Relaxed structures: F-43m GaSb(110) on Fm-3m ZrO2(110)

3 cells of GaSb(110) on 4 of ZrO2(110), with [1-1-2] along [1-10]; the film is strained by −4.0% and −4.0% in the plane and +2.8% along its normal. The learned potential PET-MAD placed the film on the substrate, for up to three pairs of terminations. DFT then relaxed up to 6 Å on each side of the interface, with the rest of the substrate held and the rest of the film rigid, and the same atoms of each slab alone.

The interface (33 Ga, 88 O, 33 Sb and 44 Zr atoms), relaxed in r2SCAN+rVV10:
198
Lattice="7.1852 0 0 0 10.1614 0 0 0 57.6" pbc="T T F"
O 1.797 1.227 7.006
O 5.389 1.227 7.006
O 1.796 3.863 7.006
O 5.388 3.863 7.006
O 1.797 6.308 7.006
O 5.389 6.308 7.006
O 1.796 8.944 7.006
O 5.388 8.944 7.006
Zr 0.001 5.079 7.27
Zr 3.593 5.079 7.27
Zr 0.001 10.16 7.27
Zr 3.593 10.16 7.27
Zr 1.798 2.539 8.66
Zr 5.391 2.539 8.66
Zr 1.798 7.62 8.66
Zr 5.391 7.62 8.66
O 0.001 1.272 8.843
O 3.593 1.272 8.843
O 0.002 3.796 8.842
O 3.594 3.796 8.842
O 0.001 6.353 8.843
O 3.593 6.353 8.843
O 0.002 8.877 8.842
O 3.594 8.877 8.842
O 1.797 1.271 10.636
O 5.39 1.271 10.636
O 1.797 3.819 10.637
O 5.389 3.819 10.637
O 1.797 6.352 10.636
O 5.39 6.352 10.636
O 1.797 8.9 10.637
O 5.389 8.9 10.637
Zr 0 0 10.71
Zr 3.592 0 10.71
Zr 0 5.081 10.71
Zr 3.592 5.081 10.71
O 0 1.27 12.425
O 3.593 1.27 12.425
Zr 1.796 2.54 12.425
Zr 5.389 2.54 12.425
O 0 3.811 12.425
O 3.593 3.811 12.425
O 0 6.351 12.425
O 3.593 6.351 12.425
Zr 1.796 7.621 12.425
Zr 5.389 7.621 12.425
O 0 8.891 12.425
O 3.593 8.891 12.425
Zr 0 0 14.221
Zr 3.593 0 14.221
O 1.796 1.27 14.221
O 5.389 1.27 14.221
O 1.796 3.811 14.221
O 5.389 3.811 14.221
Zr 0 5.081 14.221
Zr 3.593 5.081 14.221
O 1.796 6.351 14.221
O 5.389 6.351 14.221
O 1.796 8.891 14.221
O 5.389 8.891 14.221
O 0 1.27 16.018
O 3.593 1.27 16.018
Zr 1.796 2.54 16.018
Zr 5.389 2.54 16.018
O 0 3.811 16.018
O 3.593 3.811 16.018
O 0 6.351 16.018
O 3.593 6.351 16.018
Zr 1.796 7.621 16.018
Zr 5.389 7.621 16.018
O 0 8.891 16.018
O 3.593 8.891 16.018
Zr 0 0 17.814
Zr 3.593 0 17.814
O 1.796 1.27 17.814
O 5.389 1.27 17.814
O 1.796 3.811 17.814
O 5.389 3.811 17.814
Zr 0 5.081 17.814
Zr 3.593 5.081 17.814
O 1.796 6.351 17.814
O 5.389 6.351 17.814
O 1.796 8.891 17.814
O 5.389 8.891 17.814
O 0 1.27 19.61
O 3.593 1.27 19.61
Zr 1.796 2.54 19.61
Zr 5.389 2.54 19.61
O 0 3.811 19.61
O 3.593 3.811 19.61
O 0 6.351 19.61
O 3.593 6.351 19.61
Zr 1.796 7.621 19.61
Zr 5.389 7.621 19.61
O 0 8.891 19.61
O 3.593 8.891 19.61
O 5.388 1.061 21.286
Zr 3.634 5.043 21.34
Zr 7.151 5.038 21.344
O 5.385 6.143 21.269
O 1.785 8.761 21.331
Zr 0.007 0.035 21.43
Zr 3.592 0.015 21.39
O 1.808 1.116 21.448
O 5.405 3.643 21.449
O 1.778 3.65 21.413
O 1.801 6.21 21.449
O 5.39 8.728 21.561
O 7.079 6.502 23.14
Zr 1.782 7.577 23.073
O 3.695 1.499 23.164
O 7.117 1.512 23.163
O 3.552 4.004 23.199
O 3.693 6.508 23.161
O 0.046 4.019 23.256
Zr 1.786 2.62 23.381
Zr 5.414 2.732 23.411
Zr 5.393 7.732 23.431
O 0.266 9.05 23.399
O 3.307 9.065 23.361
Zr 3.562 5.241 24.817
Zr 3.748 0.258 24.862
O 1.835 1.07 24.89
Zr 7.182 5.287 24.855
O 1.779 6.531 24.865
O 5.344 9.107 24.854
Zr 7.077 0.184 25.025
O 1.842 3.95 25.041
O 5.348 4.019 24.979
O 5.38 1.427 25.124
O 5.42 6.442 25.135
O 0.364 9.542 26.681
Sb 6.38 2.948 27.784
Sb 1.65 6.365 27.892
Sb 3.73 9.846 27.892
Ga 1.291 8.966 28.148
Ga 4.026 2.162 28.535
Ga 6.511 5.412 28.549
Ga 0.06 2.314 30.232
Ga 4.862 9.12 30.19
Ga 2.449 5.708 30.308
Sb 4.933 6.52 30.311
Sb 0.134 9.88 30.311
Sb 2.529 3.132 30.411
Sb 6.15 3.121 32.5
Ga 6.072 5.709 32.546
Sb 1.338 6.529 32.536
Ga 1.259 9.11 32.534
Sb 3.733 9.86 32.481
Ga 3.707 2.277 32.584
Ga 0.075 2.319 34.75
Sb 2.525 3.126 34.749
Ga 2.47 5.707 34.75
Sb 4.92 6.513 34.749
Ga 4.865 9.094 34.75
Sb 0.13 9.901 34.749
Ga 3.668 2.319 36.969
Sb 6.117 3.126 36.969
Ga 6.063 5.707 36.969
Sb 1.327 6.513 36.969
Ga 1.272 9.094 36.969
Sb 3.722 9.901 36.969
Ga 0.075 2.319 39.189
Sb 2.525 3.126 39.189
Ga 2.47 5.707 39.189
Sb 4.92 6.513 39.189
Ga 4.865 9.094 39.189
Sb 0.13 9.901 39.189
Ga 3.668 2.319 41.409
Sb 6.117 3.126 41.409
Ga 6.063 5.707 41.409
Sb 1.327 6.513 41.409
Ga 1.272 9.094 41.409
Sb 3.722 9.901 41.409
Ga 0.075 2.319 43.629
Sb 2.525 3.126 43.629
Ga 2.47 5.707 43.629
Sb 4.92 6.513 43.629
Ga 4.865 9.094 43.629
Sb 0.13 9.901 43.629
Ga 3.684 2.31 45.818
Ga 6.079 5.697 45.818
Ga 1.289 9.084 45.818
Sb 6.141 3.113 45.877
Sb 1.35 6.5 45.877
Sb 3.745 9.887 45.877
Sb 2.524 3.128 48.013
Sb 4.919 6.516 48.013
Sb 0.129 9.903 48.013
Ga 0.051 2.337 48.184
Ga 2.446 5.724 48.184
Ga 4.841 9.111 48.184
Ga 4.062 2.032 49.787
Ga 6.457 5.419 49.787
Ga 1.667 8.806 49.787
Sb 6.322 2.976 50.606
Sb 1.531 6.363 50.606
Sb 3.926 9.751 50.606

The strained slab of F-43m GaSb(110) alone (33 Ga and 33 Sb atoms), relaxed in r2SCAN+rVV10:
66
Lattice="7.1852 0 0 0 10.1614 0 0 0 35.84" pbc="T T F"
Sb 6.318 3.003 6.499
Sb 1.527 6.391 6.5
Sb 3.923 9.778 6.5
Ga 4.047 2.068 7.308
Ga 6.442 5.455 7.308
Ga 1.653 8.843 7.308
Ga 0.033 2.36 8.926
Ga 2.428 5.747 8.927
Ga 4.824 9.134 8.927
Sb 2.507 3.154 9.097
Sb 4.902 6.54 9.097
Sb 0.112 9.928 9.097
Sb 6.132 3.133 11.224
Sb 1.341 6.521 11.224
Sb 3.736 9.908 11.224
Ga 3.673 2.331 11.296
Ga 6.068 5.717 11.296
Ga 1.278 9.105 11.296
Ga 0.063 2.343 13.481
Sb 2.513 3.15 13.481
Ga 2.458 5.73 13.481
Sb 4.908 6.537 13.481
Ga 4.853 9.118 13.481
Sb 0.118 9.925 13.481
Ga 3.655 2.343 15.701
Sb 6.106 3.15 15.701
Ga 6.051 5.73 15.701
Sb 1.315 6.537 15.701
Ga 1.26 9.118 15.701
Sb 3.71 9.925 15.701
Ga 0.063 2.343 17.921
Sb 2.513 3.15 17.921
Ga 2.458 5.73 17.921
Sb 4.908 6.537 17.921
Ga 4.853 9.118 17.921
Sb 0.118 9.925 17.921
Ga 3.655 2.343 20.141
Sb 6.106 3.15 20.14
Ga 6.051 5.73 20.141
Sb 1.315 6.537 20.14
Ga 1.26 9.118 20.141
Sb 3.71 9.925 20.14
Ga 0.063 2.343 22.361
Sb 2.513 3.15 22.36
Ga 2.458 5.73 22.361
Sb 4.908 6.537 22.36
Ga 4.853 9.118 22.361
Sb 0.118 9.925 22.36
Ga 3.672 2.333 24.55
Ga 6.067 5.721 24.55
Ga 1.277 9.108 24.55
Sb 6.128 3.136 24.609
Sb 1.338 6.524 24.609
Sb 3.733 9.911 24.609
Sb 2.512 3.152 26.745
Sb 4.907 6.539 26.745
Sb 0.117 9.927 26.745
Ga 0.039 2.361 26.916
Ga 2.434 5.748 26.916
Ga 4.829 9.135 26.916
Ga 4.05 2.056 28.518
Ga 6.446 5.443 28.518
Ga 1.655 8.83 28.518
Sb 6.31 3 29.338
Sb 1.519 6.387 29.338
Sb 3.914 9.774 29.338
